Relaxed structures: P-6m2 WN(10-10) on P42/nmc ZrO2(100)

9 cells of WN(10-10) on 4 of ZrO2(100), with [1-211] along [021]; the film is strained by +2.7% and −1.5% in the plane and −0.3% along its normal. The learned potential PET-MAD placed the film on the substrate, for up to three pairs of terminations. DFT then relaxed up to 6 Å on each side of the interface, with the rest of the substrate held and the rest of the film rigid, and the same atoms of each slab alone.

The interface (45 N, 88 O, 45 W and 44 Zr atoms), relaxed in r2SCAN+rVV10:
222
Lattice="7.1917 5.2012 0 -7.1917 5.2012 0 0 0 44.8" pbc="T T F"
O -1.799 3.429 7.009
O 1.797 3.429 7.009
O -5.395 6.178 6.954
O -1.799 6.178 6.954
O 1.797 6.178 6.954
O 5.393 6.178 6.954
O -1.799 8.63 7.009
O 1.797 8.63 7.009
Zr 0 2.107 7.294
Zr -3.596 7.309 7.294
Zr 0 7.309 7.294
Zr 3.595 7.309 7.294
Zr -5.393 4.759 8.559
Zr -1.797 4.759 8.559
Zr 1.799 4.759 8.559
Zr 5.394 4.759 8.559
O 0.001 0.749 8.813
O -3.597 3.389 8.846
O -0.001 3.389 8.846
O 3.594 3.389 8.846
O -3.594 5.951 8.813
O 0.001 5.95 8.813
O 3.597 5.95 8.813
O -0.001 8.59 8.846
O -5.396 4.185 10.623
O -1.8 4.185 10.623
O 1.795 4.185 10.623
O 5.391 4.185 10.623
O -1.797 1.598 10.777
O 1.799 1.598 10.777
Zr 0.003 2.546 10.78
O -1.797 6.799 10.777
O 1.799 6.799 10.777
Zr -3.593 7.747 10.78
Zr 0.003 7.747 10.78
Zr 3.598 7.747 10.78
O 0 1.041 12.465
O -3.596 3.642 12.465
O 0 3.642 12.465
O 3.596 3.642 12.465
Zr -5.394 5.201 12.465
Zr -1.798 5.201 12.465
Zr 1.798 5.201 12.465
Zr 5.394 5.201 12.465
O -3.596 6.242 12.465
O 0 6.242 12.465
O 3.596 6.242 12.465
O 0 8.843 12.465
O -1.798 1.56 14.263
O 1.798 1.56 14.263
Zr -3.596 2.601 14.263
Zr 0 2.601 14.263
Zr 3.596 2.601 14.263
O -5.394 4.16 14.263
O -1.798 4.16 14.263
O 1.798 4.16 14.263
O 5.394 4.16 14.263
O -1.798 6.761 14.263
O 1.798 6.761 14.263
Zr 0 7.802 14.263
O 0 1.041 16.061
O -3.596 3.642 16.061
O 0 3.642 16.061
O 3.596 3.642 16.061
Zr -5.394 5.201 16.061
Zr -1.798 5.201 16.061
Zr 1.798 5.201 16.061
Zr 5.394 5.201 16.061
O -3.596 6.242 16.061
O 0 6.242 16.061
O 3.596 6.242 16.061
O 0 8.843 16.061
O -1.798 1.56 17.859
O 1.798 1.56 17.859
Zr -3.596 2.601 17.859
Zr 0 2.601 17.859
Zr 3.596 2.601 17.859
O -5.394 4.16 17.859
O -1.798 4.16 17.859
O 1.798 4.16 17.859
O 5.394 4.16 17.859
O -1.798 6.761 17.859
O 1.798 6.761 17.859
Zr 0 7.802 17.859
O 0 1.041 19.657
O -3.596 3.642 19.657
O 0 3.642 19.657
O 3.596 3.642 19.657
Zr -5.394 5.201 19.657
Zr -1.798 5.201 19.657
Zr 1.798 5.201 19.657
Zr 5.394 5.201 19.657
O -3.596 6.242 19.657
O 0 6.242 19.657
O 3.596 6.242 19.657
O 0 8.843 19.657
O 1.824 1.632 21.333
O 1.764 6.828 21.297
Zr 0.029 2.582 21.415
O 5.36 4.13 21.39
Zr -0.023 7.774 21.415
Zr 3.547 7.771 21.398
O -1.796 1.517 21.481
Zr 3.603 2.614 21.452
O -5.451 4.183 21.491
O -1.748 4.167 21.466
O 1.903 4.194 21.52
O -1.825 6.744 21.52
Zr 5.385 5.224 23.143
O 3.527 6.224 23.117
O 0.035 1.022 23.16
O -3.556 3.625 23.181
O 0.035 3.591 23.248
O 0.065 6.126 23.272
O -3.732 6.155 23.349
O -0.16 8.791 23.275
O 3.826 3.62 23.45
Zr -1.813 5.09 23.377
Zr -5.479 4.949 23.451
Zr 1.856 4.947 23.499
Zr 3.626 7.624 24.832
Zr -0.076 2.415 24.896
O 5.344 6.431 24.876
Zr 0.148 7.483 24.901
O 1.866 8.833 24.945
O 1.822 3.624 25.04
O -1.792 3.797 24.986
O 1.897 6.374 25.038
O -1.831 6.772 24.968
Zr -3.833 7.403 25.013
O -5.61 6.329 25.138
O -0.675 9.341 25.715
N -3.444 2.689 27.31
N -4.098 6.753 27.348
N -0.076 7.203 27.306
N -1.067 1.079 27.427
N 0.473 3.257 27.357
N 4.397 3.853 27.362
N -5.726 4.362 27.511
N -1.808 5.01 27.463
N 2.194 5.531 27.498
W -0.645 9.409 27.489
W 0.876 1.105 28.133
W -1.456 3.007 28.137
W 2.536 3.562 28.119
W -3.781 4.737 28.112
W 0.19 5.259 28.106
W 4.161 5.836 28.156
W -2.175 7.075 28.163
W 1.796 7.6 28.181
N -0.184 2.054 29.791
N 3.738 2.73 29.774
N -2.615 3.853 29.792
N 1.378 4.371 29.792
N 5.347 5.021 29.794
N -4.895 5.524 29.79
N -0.934 6.111 29.792
N 3.001 6.733 29.825
N 0.669 8.377 29.826
W -6.95 5.267 30.539
W -1.415 8.151 30.528
W -2.175 1.794 30.567
W 1.792 2.36 30.569
W -4.583 3.527 30.592
W -0.61 4.102 30.552
W 3.4 4.705 30.572
W -2.952 5.882 30.557
W 1.015 6.421 30.59
N -0.999 0.934 32.199
N -3.396 2.668 32.199
N 0.6 3.246 32.199
N 4.595 3.824 32.199
N -5.793 4.402 32.199
N -1.798 4.98 32.199
N 2.198 5.558 32.199
N -4.195 6.713 32.199
N -0.2 7.291 32.199
W 1.001 1.225 33.021
W -1.397 2.959 33.021
W 2.599 3.537 33.021
W -3.794 4.693 33.021
W 0.202 5.271 33.021
W 4.197 5.849 33.021
W -2.196 7.005 33.021
W 1.8 7.582 33.021
W -0.598 9.316 33.021
N -0.197 2.091 34.641
N -2.595 3.824 34.641
N 1.401 4.402 34.641
N 5.396 4.98 34.641
N -4.992 5.558 34.641
N -0.996 6.136 34.641
N 2.999 6.714 34.641
N -3.394 7.87 34.641
N 0.602 8.447 34.641
W -2.192 1.801 35.485
W 1.803 2.379 35.485
W -4.59 3.535 35.485
W -0.594 4.113 35.485
W 3.401 4.691 35.485
W -6.987 5.269 35.485
W -2.992 5.846 35.485
W 1.004 6.424 35.485
W -1.393 8.158 35.485
N -0.997 0.934 37.136
N -3.394 2.668 37.136
N 0.601 3.246 37.136
N 4.597 3.824 37.136
N -5.791 4.402 37.136
N -1.796 4.979 37.136
N 2.199 5.557 37.136
N -4.193 6.713 37.136
N -0.198 7.291 37.136
W 0.998 1.225 37.836
W -1.399 2.959 37.836
W 2.596 3.537 37.836
W -3.796 4.693 37.836
W 0.199 5.271 37.836
W 4.194 5.848 37.836
W -2.198 7.004 37.836
W 1.797 7.582 37.836
W -0.6 9.316 37.836

The strained slab of P-6m2 WN(10-10) alone (45 N and 45 W atoms), relaxed in r2SCAN+rVV10:
90
Lattice="7.1917 5.2012 0 -7.1917 5.2012 0 0 0 24" pbc="T T F"
N -1.021 0.992 6.777
N -3.418 2.726 6.777
N 0.578 3.304 6.777
N 4.573 3.882 6.777
N -5.815 4.459 6.777
N -1.82 5.037 6.777
N 2.176 5.615 6.777
N -4.217 6.771 6.777
N -0.222 7.349 6.777
W 0.977 1.28 7.485
W -1.42 3.014 7.485
W 2.575 3.592 7.485
W -3.817 4.748 7.485
W 0.178 5.326 7.485
W 4.173 5.904 7.485
W -2.219 7.06 7.485
W 1.776 7.638 7.485
W -0.621 9.371 7.485
N -0.222 2.148 9.147
N -2.62 3.882 9.147
N 1.376 4.459 9.147
N 5.371 5.038 9.147
N -5.017 5.615 9.147
N -1.022 6.193 9.147
N 2.974 6.771 9.147
N -3.419 7.927 9.147
N 0.577 8.504 9.147
W -2.22 1.859 9.905
W 1.775 2.437 9.905
W -4.618 3.593 9.905
W -0.622 4.17 9.905
W 3.374 4.748 9.905
W -7.015 5.326 9.905
W -3.019 5.904 9.905
W 0.976 6.481 9.905
W -1.421 8.215 9.905
N -1.022 0.991 11.558
N -3.419 2.724 11.558
N 0.576 3.302 11.558
N 4.572 3.88 11.558
N -5.816 4.458 11.558
N -1.821 5.036 11.558
N 2.174 5.614 11.558
N -4.218 6.77 11.558
N -0.223 7.348 11.558
W 0.977 1.282 12.38
W -1.42 3.015 12.38
W 2.575 3.593 12.38
W -3.817 4.749 12.38
W 0.178 5.327 12.38
W 4.174 5.905 12.38
W -2.219 7.061 12.38
W 1.776 7.639 12.38
W -0.621 9.373 12.38
N -0.221 2.147 14
N -2.618 3.881 14
N 1.377 4.458 14
N 5.373 5.036 14
N -5.015 5.614 14
N -1.02 6.192 14
N 2.976 6.77 14
N -3.417 7.926 14
N 0.578 8.504 14
W -2.216 1.857 14.844
W 1.78 2.435 14.844
W -4.613 3.591 14.844
W -0.618 4.169 14.844
W 3.378 4.747 14.844
W -7.01 5.325 14.844
W -3.015 5.903 14.844
W 0.981 6.481 14.844
W -1.417 8.214 14.844
N -1.02 0.99 16.495
N -3.417 2.724 16.495
N 0.578 3.302 16.495
N 4.573 3.88 16.495
N -5.815 4.458 16.495
N -1.819 5.036 16.495
N 2.176 5.614 16.495
N -4.216 6.77 16.495
N -0.221 7.347 16.495
W 0.975 1.282 17.195
W -1.422 3.015 17.195
W 2.573 3.593 17.195
W -3.82 4.749 17.195
W 0.176 5.327 17.195
W 4.171 5.905 17.195
W -2.221 7.061 17.195
W 1.774 7.639 17.195
W -0.623 9.372 17.195
